Relaxed crystal structures

La2CdGe3 (Pnma), relaxed in r2SCAN:
{"group": "Pnma", "cell": {"a": 7.088, "b": 4.488, "c": 19.04}, "sites": [["La", "4c", 0.1769, 0.25, 0.0818], ["La", "4c", 0.1984, 0.25, 0.3005], ["Cd", "4c", 0.4476, 0.25, 0.9364], ["Ge", "4c", 0.128, 0.25, 0.6911], ["Ge", "4c", 0.2532, 0.25, 0.4659], ["Ge", "4c", 0.4839, 0.25, 0.6879]]}

Ba2CdGe3 (C2/m), relaxed in r2SCAN:
{"group": "C2/m", "cell": {"a": 10.234, "b": 8.884, "c": 9.237, "beta": 123.57}, "sites": [["Ba", "4g", 0, 0.2499, 0], ["Ba", "4i", 0.2542, 0, 0.4976], ["Cd", "4i", 0.178, 0, 0.8304], ["Ge", "4i", 0.3075, 0, 0.1756], ["Ge", "8j", 0.0515, 0.2585, 0.6618]]}

Ba2CdGe3 (Fmmm), relaxed in r2SCAN:
{"group": "Fmmm", "cell": {"a": 8.94, "b": 10.11, "c": 15.473}, "sites": [["Ba", "8f", 0.25, 0.25, 0.25], ["Ba", "8h", 0, 0.2601, 0], ["Cd", "8i", 0, 0, 0.1648], ["Ge", "8i", 0, 0, 0.3364], ["Ge", "16n", 0.2549, 0, 0.0813]]}

Sr2AuGe3 (Fmmm), relaxed in r2SCAN:
{"group": "Fmmm", "cell": {"a": 8.652, "b": 9.282, "c": 14.965}, "sites": [["Sr", "8f", 0.25, 0.25, 0.25], ["Sr", "8h", 0, 0.2482, 0], ["Au", "8i", 0, 0, 0.3336], ["Ge", "8i", 0, 0, 0.1651], ["Ge", "16n", 0.2483, 0, 0.0824]]}

Sr2AuGe3 (C2/m), relaxed in r2SCAN:
{"group": "C2/m", "cell": {"a": 9.291, "b": 8.643, "c": 8.799, "beta": 121.89}, "sites": [["Sr", "4g", 0, 0.2517, 0], ["Sr", "4i", 0.2514, 0, 0.5006], ["Au", "4i", 0.1748, 0, 0.8327], ["Ge", "4i", 0.3194, 0, 0.1701], ["Ge", "8j", 0.068, 0.2521, 0.6647]]}

Ti2ZnGe3 (Amm2), relaxed in r2SCAN:
{"group": "Amm2", "cell": {"a": 3.666, "b": 3.675, "c": 13.96}, "sites": [["Ti", "2a", 0, 0, 0], ["Ti", "2b", 0.5, 0, 0.1909], ["Zn", "2a", 0, 0, 0.3437], ["Ge", "2a", 0, 0, 0.6655], ["Ge", "2b", 0.5, 0, 0.5282], ["Ge", "2b", 0.5, 0, 0.8493]]}

Ti2ZnGe3 (Amm2), relaxed in PBEsol:
{"group": "Amm2", "cell": {"a": 3.649, "b": 3.656, "c": 13.793}, "sites": [["Ti", "2a", 0, 0, 0], ["Ti", "2b", 0.5, 0, 0.19], ["Zn", "2a", 0, 0, 0.3434], ["Ge", "2a", 0, 0, 0.6656], ["Ge", "2b", 0.5, 0, 0.5266], ["Ge", "2b", 0.5, 0, 0.8482]]}

Er2ZnGe3 (Pnma), relaxed in r2SCAN:
{"group": "Pnma", "cell": {"a": 6.655, "b": 4.135, "c": 17.682}, "sites": [["Er", "4c", 0.1824, 0.25, 0.0824], ["Er", "4c", 0.1982, 0.25, 0.2996], ["Zn", "4c", 0.4492, 0.25, 0.9413], ["Ge", "4c", -0.0043, 0.25, 0.8194], ["Ge", "4c", 0.1184, 0.25, 0.6859], ["Ge", "4c", 0.2566, 0.25, 0.465]]}

Er2ZnGe3 (Fmmm), relaxed in r2SCAN:
{"group": "Fmmm", "cell": {"a": 8.716, "b": 7.861, "c": 14.01}, "sites": [["Er", "8f", 0.25, 0.25, 0.25], ["Er", "8h", 0, 0.2567, 0], ["Zn", "8i", 0, 0, 0.1688], ["Ge", "8i", 0, 0, 0.3379], ["Ge", "16n", 0.2355, 0, 0.0868]]}

La2CdGe3 (Fmmm), relaxed in r2SCAN:
{"group": "Fmmm", "cell": {"a": 8.902, "b": 8.723, "c": 15.202}, "sites": [["La", "8f", 0.25, 0.25, 0.25], ["La", "8h", 0, 0.2589, 0], ["Cd", "8i", 0, 0, 0.1654], ["Ge", "8i", 0, 0, 0.3359], ["Ge", "16n", 0.2523, 0, 0.0818]]}
